Relaxed surfaces of Ni21B6Sb2 (Fm-3m)

Miller indices refer to the conventional cell with roughly a = 10.6 Å. A slab's termination, or an adsorbate's site, needn't be the most stable one. Unless it was free, the lattice is the bulk crystal's, which may come from another functional.

A (111) slab (12 B, 42 Ni and 4 Sb atoms), relaxed in RPBE:
58
Lattice="7.5612 0 0 -3.7806 6.5482 0 0 0 25.2019" pbc="T T F"
Ni 2.141 1.236 7.257
Ni 5.42 1.236 7.257
Ni 3.781 4.076 7.257
Ni 0 2.892 7.482
Ni -1.276 5.102 7.482
Ni 1.276 5.102 7.482
Sb 0 0 7.614
B 3.781 0.176 7.85
B 2.042 3.186 7.85
B 5.519 3.186 7.85
Ni 3.781 2.183 8.717
Ni 2.509 0.008 9.533
Ni 5.053 0.008 9.533
Ni 1.262 2.168 9.533
Ni 6.3 2.168 9.533
Ni 0 4.365 9.52
Ni 2.534 4.371 9.533
Ni 5.028 4.371 9.533
Ni 0 0 10.279
B 0 1.979 11.182
Sb 3.781 2.183 11.173
B -2.067 5.559 11.182
B 2.067 5.559 11.182
Ni -1.271 3.632 11.591
Ni 1.271 3.632 11.591
Ni 0 5.833 11.591
Ni 1.705 0.984 11.871
Ni 5.857 0.984 11.871
Ni 3.781 4.58 11.871
Ni 0 1.968 13.331
Ni -2.076 5.564 13.331
Ni 2.076 5.564 13.331
Ni 3.781 0.715 13.611
Ni 2.51 2.916 13.611
Ni 5.051 2.916 13.611
B 1.714 0.99 14.02
B 5.847 0.99 14.02
Sb 0 4.365 14.029
B 3.781 4.569 14.02
Ni 0 0 14.923
Ni -1.247 2.177 15.669
Ni 1.247 2.177 15.669
Ni 3.781 2.183 15.682
Ni -2.519 4.38 15.669
Ni 2.519 4.38 15.669
Ni -1.272 6.54 15.669
Ni 1.272 6.54 15.669
Ni 0 4.365 16.485
B -1.738 3.362 17.352
B 1.738 3.362 17.352
B 0 6.373 17.352
Sb 0 0 17.588
Ni 2.504 1.446 17.72
Ni 5.057 1.446 17.72
Ni 3.781 3.656 17.72
Ni 0 2.472 17.945
Ni -1.64 5.312 17.945
Ni 1.64 5.312 17.945

A (111) slab with H added as an adsorbate (12 B, 1 H, 42 Ni and 4 Sb atoms), relaxed in RPBE with the first 29 atoms held:
59
Lattice="7.5612 0 0 -3.7806 6.5482 0 0 0 25.2019" pbc="T T F"
Ni 2.141 1.236 6.007
Ni 5.42 1.236 6.007
Ni 3.781 4.076 6.007
Ni 0 2.892 6.232
Ni -1.276 5.102 6.232
Ni 1.276 5.102 6.232
Sb 0 0 6.364
B 3.781 0.176 6.6
B 2.042 3.186 6.6
B 5.519 3.186 6.6
Ni 3.781 2.183 7.467
Ni 2.509 0.008 8.283
Ni 5.053 0.008 8.283
Ni 1.262 2.168 8.283
Ni 6.3 2.168 8.283
Ni 0 4.365 8.27
Ni 2.534 4.371 8.283
Ni 5.028 4.371 8.283
Ni 0 0 9.029
B 0 1.979 9.932
Sb 3.781 2.183 9.923
B -2.067 5.559 9.932
B 2.067 5.559 9.932
Ni -1.271 3.632 10.341
Ni 1.271 3.632 10.341
Ni 0 5.833 10.341
Ni 1.705 0.984 10.621
Ni 5.857 0.984 10.621
Ni 3.781 4.58 10.621
Ni 0 1.965 12.083
Ni -2.079 5.566 12.083
Ni 2.079 5.566 12.083
Ni 3.781 0.716 12.366
Ni 2.51 2.916 12.366
Ni 5.051 2.916 12.366
B 1.714 0.99 12.768
B 5.847 0.99 12.768
Sb 0 4.365 12.754
B 3.781 4.569 12.768
Ni 0 0 13.673
Ni -1.247 2.171 14.424
Ni 1.247 2.171 14.424
Ni 3.781 2.183 14.424
Ni -2.524 4.383 14.424
Ni 2.524 4.383 14.424
Ni -1.277 6.543 14.424
Ni 1.277 6.543 14.424
Ni 0 4.365 15.205
B -1.729 3.367 16.077
B 1.729 3.367 16.077
B 0 6.362 16.077
Sb 0 0 16.332
Ni 2.52 1.455 16.508
Ni 5.041 1.455 16.508
Ni 3.781 3.638 16.508
Ni 0 2.479 16.682
Ni -1.634 5.309 16.682
Ni 1.634 5.309 16.682
H 3.781 2.183 17.43

A (111) slab with H added as an adsorbate (12 B, 1 H, 42 Ni and 4 Sb atoms), relaxed in RPBE with the first 29 atoms held:
59
Lattice="7.5612 0 0 -3.7806 6.5482 0 0 0 25.2019" pbc="T T F"
Ni 2.141 1.236 6.007
Ni 5.42 1.236 6.007
Ni 3.781 4.076 6.007
Ni 0 2.892 6.232
Ni -1.276 5.102 6.232
Ni 1.276 5.102 6.232
Sb 0 0 6.364
B 3.781 0.176 6.6
B 2.042 3.186 6.6
B 5.519 3.186 6.6
Ni 3.781 2.183 7.467
Ni 2.509 0.008 8.283
Ni 5.053 0.008 8.283
Ni 1.262 2.168 8.283
Ni 6.3 2.168 8.283
Ni 0 4.365 8.27
Ni 2.534 4.371 8.283
Ni 5.028 4.371 8.283
Ni 0 0 9.029
B 0 1.979 9.932
Sb 3.781 2.183 9.923
B -2.067 5.559 9.932
B 2.067 5.559 9.932
Ni -1.271 3.632 10.341
Ni 1.271 3.632 10.341
Ni 0 5.833 10.341
Ni 1.705 0.984 10.621
Ni 5.857 0.984 10.621
Ni 3.781 4.58 10.621
Ni 0.004 1.983 12.077
Ni -2.067 5.557 12.072
Ni 2.067 5.558 12.077
Ni 3.788 0.73 12.352
Ni 2.508 2.916 12.369
Ni 5.047 2.929 12.375
B 1.721 0.991 12.762
B 5.852 0.996 12.759
Sb -0.001 4.369 12.801
B 3.78 4.571 12.772
Ni 0.004 0.001 13.621
Ni -1.244 2.188 14.413
Ni 1.254 2.157 14.439
Ni 2.516 4.368 14.427
Ni -1.262 6.529 14.393
Ni 1.291 6.539 14.407
Ni 3.771 2.169 14.459
Ni -2.527 4.392 14.452
Ni -0.027 4.359 15.26
B 0.027 6.372 16.047
B 1.759 3.32 16.106
B -1.718 3.381 16.124
Sb 3.718 6.507 16.22
Ni 5.087 1.453 16.472
Ni 3.794 3.647 16.49
Ni 2.535 1.395 16.574
Ni 0.009 2.424 16.678
Ni 1.625 5.269 16.706
Ni -1.632 5.408 16.747
H 2.27 0.206 17.692

A (111) slab with CH3 added as an adsorbate (12 B, 1 C, 3 H, 42 Ni and 4 Sb atoms), relaxed in RPBE with the first 29 atoms held:
62
Lattice="7.5612 0 0 -3.7806 6.5482 0 0 0 25.2019" pbc="T T F"
Ni 2.141 1.236 6.007
Ni 5.42 1.236 6.007
Ni 3.781 4.076 6.007
Ni 0 2.892 6.232
Ni -1.276 5.102 6.232
Ni 1.276 5.102 6.232
Sb 0 0 6.364
B 3.781 0.176 6.6
B 2.042 3.186 6.6
B 5.519 3.186 6.6
Ni 3.781 2.183 7.467
Ni 2.509 0.008 8.283
Ni 5.053 0.008 8.283
Ni 1.262 2.168 8.283
Ni 6.3 2.168 8.283
Ni 0 4.365 8.27
Ni 2.534 4.371 8.283
Ni 5.028 4.371 8.283
Ni 0 0 9.029
B 0 1.979 9.932
Sb 3.781 2.183 9.923
B -2.067 5.559 9.932
B 2.067 5.559 9.932
Ni -1.271 3.632 10.341
Ni 1.271 3.632 10.341
Ni 0 5.833 10.341
Ni 1.705 0.984 10.621
Ni 5.857 0.984 10.621
Ni 3.781 4.58 10.621
Ni 0 1.97 12.082
Ni -2.075 5.563 12.082
Ni 2.075 5.563 12.082
Ni 3.781 0.72 12.37
Ni 2.514 2.914 12.37
Ni 5.047 2.914 12.37
B 1.713 0.989 12.764
B 5.848 0.989 12.764
Sb 0 4.365 12.754
B 3.781 4.57 12.764
Ni 0 0 13.655
Ni -1.25 2.167 14.426
Ni 1.25 2.167 14.426
Ni 3.781 2.183 14.447
Ni -2.529 4.383 14.426
Ni 2.529 4.383 14.426
Ni -1.279 6.547 14.426
Ni 1.279 6.547 14.426
Ni 0 4.365 15.203
B -1.724 3.37 16.065
B 1.724 3.37 16.065
B 0 6.357 16.065
Sb 0 0 16.289
Ni 2.526 1.458 16.533
Ni 5.035 1.458 16.533
Ni 3.781 3.632 16.533
Ni 0 2.474 16.67
Ni -1.638 5.311 16.67
Ni 1.638 5.311 16.67
C 3.781 2.183 18.186
H 2.89 1.669 18.606
H 4.671 1.669 18.606
H 3.781 3.211 18.606

A (111) slab with CH3 added as an adsorbate (12 B, 1 C, 3 H, 42 Ni and 4 Sb atoms), relaxed in RPBE with the first 29 atoms held:
62
Lattice="7.5612 0 0 -3.7806 6.5482 0 0 0 25.2019" pbc="T T F"
Ni 2.141 1.236 6.007
Ni 5.42 1.236 6.007
Ni 3.781 4.076 6.007
Ni 0 2.892 6.232
Ni -1.276 5.102 6.232
Ni 1.276 5.102 6.232
Sb 0 0 6.364
B 3.781 0.176 6.6
B 2.042 3.186 6.6
B 5.519 3.186 6.6
Ni 3.781 2.183 7.467
Ni 2.509 0.008 8.283
Ni 5.053 0.008 8.283
Ni 1.262 2.168 8.283
Ni 6.3 2.168 8.283
Ni 0 4.365 8.27
Ni 2.534 4.371 8.283
Ni 5.028 4.371 8.283
Ni 0 0 9.029
B 0 1.979 9.932
Sb 3.781 2.183 9.923
B -2.067 5.559 9.932
B 2.067 5.559 9.932
Ni -1.271 3.632 10.341
Ni 1.271 3.632 10.341
Ni 0 5.833 10.341
Ni 1.705 0.984 10.621
Ni 5.857 0.984 10.621
Ni 3.781 4.58 10.621
Ni 0 1.972 12.081
Ni -2.073 5.563 12.08
Ni 2.075 5.564 12.081
Ni 3.772 0.715 12.371
Ni 2.505 2.909 12.371
Ni 5.042 2.911 12.361
B 1.715 0.99 12.774
B 5.85 0.991 12.762
Sb 0 4.366 12.766
B 3.783 4.571 12.762
Ni 0.004 0.003 13.653
Ni -1.241 2.18 14.414
Ni -2.513 4.385 14.413
Ni 2.526 4.382 14.406
Ni 1.277 6.546 14.407
Ni 2.504 0.007 14.451
Ni 1.258 2.167 14.451
Ni 3.778 2.182 14.462
Ni -0.002 4.366 15.215
B -1.716 3.375 16.094
B 1.76 3.364 16.067
B 0.011 6.393 16.068
Sb 7.559 0 16.29
Ni 5.097 1.447 16.472
Ni 3.8 3.695 16.47
Ni 2.578 1.49 16.671
Ni 0.018 2.479 16.686
Ni -1.626 5.325 16.686
Ni 1.642 5.314 16.66
C 2.919 1.673 18.633
H 3.866 2.149 18.92
H 2.9 0.652 19.037
H 2.087 2.263 19.038
